Relaxed structures: Immm Nb3B4(001) on Fm-3m TiN(100)

8 cells of Nb3B4(001) on 9 of TiN(100), with [1-10] along [011]; the film is strained by +1.1% and −3.8% in the plane and +0.9% along its normal. The learned potential PET-MAD placed the film on the substrate, for up to three pairs of terminations. DFT then relaxed up to 6 Å on each side of the interface, with the rest of the substrate held and the rest of the film rigid, and the same atoms of each slab alone.

The interface (64 B, 54 N, 48 Nb and 54 Ti atoms), relaxed in r2SCAN+rVV10:
220
Lattice="8.9787 0 0 0 8.9787 0 0 0 38.4" pbc="T T F"
N 0.001 0 6.617
N 2.994 0 6.617
N 5.987 0 6.617
N 0.001 2.993 6.617
N 2.994 2.993 6.617
N 5.987 2.993 6.617
N 0.001 5.985 6.617
N 2.994 5.985 6.617
N 5.987 5.985 6.617
Ti 1.496 1.494 6.799
Ti 4.489 1.494 6.799
Ti 7.482 1.494 6.799
Ti 1.496 4.487 6.799
Ti 4.489 4.487 6.799
Ti 7.482 4.487 6.799
Ti 1.496 7.48 6.799
Ti 4.489 7.48 6.799
Ti 7.482 7.48 6.799
N 1.496 1.495 8.78
N 4.489 1.495 8.78
N 7.482 1.495 8.78
Ti 2.991 2.991 8.8
Ti 5.984 2.991 8.8
Ti 8.976 2.991 8.8
N 1.496 4.488 8.78
N 4.489 4.488 8.78
N 7.482 4.488 8.78
Ti 2.991 5.984 8.8
Ti 5.984 5.984 8.8
Ti 8.976 5.984 8.8
N 1.496 7.481 8.78
N 4.489 7.481 8.78
N 7.482 7.481 8.78
Ti 2.991 8.977 8.8
Ti 5.984 8.977 8.8
Ti 8.976 8.977 8.8
Ti 1.494 1.496 10.88
Ti 4.487 1.496 10.88
Ti 7.48 1.496 10.88
N -0.001 2.992 10.909
N 2.992 2.992 10.909
N 5.985 2.992 10.909
Ti 1.494 4.489 10.88
Ti 4.487 4.489 10.88
Ti 7.48 4.489 10.88
N -0.001 5.984 10.909
N 2.992 5.984 10.909
N 5.985 5.984 10.909
Ti 1.494 7.482 10.88
Ti 4.487 7.482 10.88
Ti 7.48 7.482 10.88
N -0.001 8.977 10.909
N 2.992 8.977 10.909
N 5.985 8.977 10.909
Ti 2.995 -0.001 13.011
Ti 5.982 0 13.01
Ti 8.977 -0.001 13.043
N 1.495 1.496 12.995
N 4.488 1.493 12.982
N 7.481 1.497 12.995
Ti 2.989 2.989 13.002
Ti 5.987 2.99 13.006
Ti 8.978 2.995 13.011
N 1.493 4.488 12.983
N 4.489 4.489 12.964
N 7.484 4.489 12.982
Ti 2.99 5.988 13.006
Ti 5.989 5.989 13.002
Ti 8.978 5.982 13.011
N 1.496 7.481 12.996
N 4.489 7.484 12.982
N 7.482 7.482 12.995
N 5.991 0 15.097
Ti 1.473 1.473 15.109
Ti 4.485 1.518 15.082
Ti 7.506 1.472 15.11
N 2.989 2.988 15.089
N 5.989 2.99 15.091
N 8.978 2.988 15.097
Ti 1.519 4.485 15.082
Ti 4.486 4.488 15.067
Ti 7.462 4.493 15.082
N 0 5.991 15.097
N 2.99 5.989 15.092
N 5.99 5.99 15.087
Ti 1.473 7.505 15.11
Ti 4.493 7.461 15.082
Ti 7.508 7.508 15.111
N 2.988 8.978 15.097
N 0.001 0 15.156
Ti 5.898 0.01 17.112
Ti 2.972 2.97 17.117
Ti 5.996 2.986 17.098
Ti 8.969 3.084 17.11
N 4.491 4.489 17.081
Ti 0.011 5.896 17.111
Ti 2.984 5.998 17.102
Ti 6.005 6.003 17.111
Ti 3.086 8.968 17.109
Ti 0.003 0.001 17.182
N 4.489 1.548 17.287
N 1.549 4.487 17.287
N 7.433 4.492 17.286
N 4.494 7.432 17.287
N 1.465 1.465 17.432
N 7.512 1.465 17.407
N 1.466 7.511 17.415
N 7.515 7.515 17.414
Nb 6.881 0.01 19.549
Nb 4.487 2.16 19.489
Nb 2.175 4.475 19.49
Nb 6.846 4.514 19.487
Nb 4.526 6.831 19.488
Nb 2.134 0.005 19.554
Nb 0.021 2.122 19.553
Nb 0.026 6.869 19.55
B 4.509 0.006 20.341
B 6.749 2.257 20.345
B 0.021 4.495 20.341
B 4.51 4.495 20.287
B 2.271 6.735 20.346
B 2.256 2.242 20.367
B 6.764 6.75 20.364
B 0.019 0.006 20.457
B 5.64 1.124 21.228
B 3.392 3.378 21.212
B 7.882 3.366 21.229
B 1.138 5.626 21.229
B 5.628 5.614 21.21
B 3.38 7.868 21.23
B 1.151 1.137 21.304
B 7.867 7.854 21.301
Nb 3.393 1.125 22.179
Nb 7.87 1.135 22.211
Nb 1.139 3.379 22.179
Nb 5.628 3.377 22.165
Nb 3.392 5.614 22.166
Nb 7.88 5.613 22.179
Nb 1.148 7.857 22.212
Nb 5.627 7.867 22.178
B 1.147 1.133 23.109
B 5.632 1.129 23.085
B 3.391 3.377 23.08
B 7.877 3.373 23.086
B 1.143 5.618 23.086
B 5.629 5.615 23.079
B 3.387 7.862 23.086
B 7.872 7.858 23.108
B 4.51 4.496 24.044
B 0.02 0.006 24.07
B 4.51 0.006 24.05
B 2.268 2.254 24.055
B 6.751 2.255 24.054
B 0.021 4.496 24.05
B 2.269 6.737 24.054
B 6.752 6.738 24.055
Nb 2.265 0.006 24.818
Nb 6.755 0.006 24.818
Nb 0.021 2.251 24.818
Nb 4.51 2.251 24.818
Nb 2.265 4.496 24.818
Nb 6.755 4.496 24.818
Nb 0.021 6.74 24.818
Nb 4.51 6.74 24.818
Nb 0.02 0.007 26.653
Nb 4.509 0.007 26.653
Nb 2.265 2.251 26.653
Nb 6.754 2.251 26.653
Nb 0.02 4.496 26.653
Nb 4.509 4.496 26.653
Nb 2.265 6.741 26.653
Nb 6.754 6.741 26.653
B 2.264 0.006 27.4
B 6.753 0.006 27.4
B 0.019 2.251 27.4
B 4.508 2.251 27.4
B 2.264 4.496 27.4
B 6.753 4.496 27.4
B 0.019 6.741 27.4
B 4.508 6.741 27.4
B 3.386 1.128 28.36
B 7.875 1.128 28.36
B 1.141 3.373 28.36
B 5.63 3.373 28.36
B 3.386 5.617 28.36
B 7.875 5.617 28.36
B 1.141 7.862 28.36
B 5.63 7.862 28.36
Nb 1.142 1.127 29.262
Nb 5.631 1.127 29.262
Nb 3.387 3.372 29.262
Nb 7.876 3.372 29.262
Nb 1.142 5.617 29.262
Nb 5.631 5.617 29.262
Nb 3.387 7.861 29.262
Nb 7.876 7.861 29.262
B 3.387 1.127 30.169
B 7.876 1.127 30.169
B 1.142 3.372 30.169
B 5.631 3.372 30.169
B 3.387 5.616 30.169
B 7.876 5.616 30.169
B 1.142 7.861 30.169
B 5.631 7.861 30.169
B 2.264 0.003 31.124
B 6.753 0.003 31.124
B 0.019 2.248 31.124
B 4.509 2.248 31.124
B 2.264 4.492 31.124
B 6.753 4.492 31.124
B 0.019 6.737 31.124
B 4.509 6.737 31.124
Nb 0.02 0.005 31.837
Nb 4.509 0.005 31.837
Nb 2.264 2.25 31.837
Nb 6.754 2.25 31.837
Nb 0.02 4.494 31.837
Nb 4.509 4.494 31.837
Nb 2.264 6.739 31.837
Nb 6.754 6.739 31.837

The strained slab of Immm Nb3B4(001) alone (64 B and 48 Nb atoms), relaxed in r2SCAN+rVV10:
112
Lattice="8.9787 0 0 0 8.9787 0 0 0 25.6" pbc="T T F"
Nb 2.276 0.008 6.658
Nb 6.766 0.009 6.658
Nb 0.032 2.253 6.658
Nb 4.521 2.253 6.658
Nb 2.276 4.498 6.658
Nb 6.766 4.498 6.658
Nb 0.032 6.742 6.658
Nb 4.521 6.742 6.658
B 0.032 0.008 7.386
B 4.521 0.008 7.386
B 2.276 2.253 7.386
B 6.766 2.253 7.386
B 0.032 4.498 7.386
B 4.521 4.498 7.386
B 2.276 6.742 7.386
B 6.766 6.742 7.386
B 1.154 1.131 8.305
B 5.643 1.131 8.305
B 3.399 3.375 8.305
B 7.888 3.375 8.305
B 1.154 5.62 8.305
B 5.643 5.62 8.305
B 3.399 7.865 8.305
B 7.888 7.865 8.305
Nb 3.399 1.131 9.253
Nb 7.888 1.131 9.253
Nb 1.154 3.375 9.253
Nb 5.643 3.375 9.253
Nb 3.399 5.62 9.253
Nb 7.888 5.62 9.253
Nb 1.154 7.865 9.253
Nb 5.643 7.865 9.253
B 1.154 1.131 10.151
B 5.643 1.131 10.151
B 3.399 3.375 10.151
B 7.888 3.375 10.151
B 1.154 5.62 10.151
B 5.643 5.62 10.151
B 3.399 7.865 10.151
B 7.888 7.865 10.151
B 0.032 0.008 11.119
B 4.521 0.008 11.119
B 2.276 2.253 11.119
B 6.766 2.253 11.119
B 0.032 4.498 11.119
B 4.521 4.498 11.119
B 2.276 6.742 11.119
B 6.766 6.742 11.119
Nb 2.276 0.008 11.882
Nb 6.766 0.008 11.882
Nb 0.032 2.253 11.882
Nb 4.521 2.253 11.882
Nb 2.276 4.498 11.882
Nb 6.766 4.498 11.882
Nb 0.032 6.742 11.882
Nb 4.521 6.742 11.882
Nb 0.031 0.009 13.717
Nb 4.52 0.009 13.717
Nb 2.276 2.253 13.717
Nb 6.765 2.253 13.717
Nb 0.031 4.498 13.717
Nb 4.52 4.498 13.717
Nb 2.276 6.743 13.717
Nb 6.765 6.743 13.717
B 2.275 0.008 14.464
B 6.764 0.008 14.464
B 0.03 2.253 14.464
B 4.52 2.253 14.464
B 2.275 4.498 14.464
B 6.764 4.498 14.464
B 0.03 6.742 14.464
B 4.52 6.742 14.464
B 3.397 1.13 15.424
B 7.886 1.13 15.424
B 1.152 3.375 15.424
B 5.642 3.375 15.424
B 3.397 5.619 15.424
B 7.886 5.619 15.424
B 1.152 7.864 15.424
B 5.642 7.864 15.424
Nb 1.153 1.129 16.326
Nb 5.643 1.129 16.326
Nb 3.398 3.374 16.326
Nb 7.887 3.374 16.326
Nb 1.153 5.618 16.326
Nb 5.643 5.618 16.326
Nb 3.398 7.863 16.326
Nb 7.887 7.863 16.326
B 3.398 1.129 17.233
B 7.887 1.129 17.233
B 1.153 3.374 17.233
B 5.643 3.374 17.233
B 3.398 5.618 17.233
B 7.887 5.618 17.233
B 1.153 7.863 17.233
B 5.643 7.863 17.233
B 2.275 0.005 18.188
B 6.764 0.005 18.188
B 0.03 2.25 18.188
B 4.52 2.25 18.188
B 2.275 4.494 18.188
B 6.764 4.494 18.188
B 0.03 6.739 18.188
B 4.52 6.739 18.188
Nb 0.031 0.007 18.901
Nb 4.52 0.007 18.901
Nb 2.276 2.252 18.901
Nb 6.765 2.252 18.901
Nb 0.031 4.496 18.901
Nb 4.52 4.496 18.901
Nb 2.276 6.741 18.901
Nb 6.765 6.741 18.901
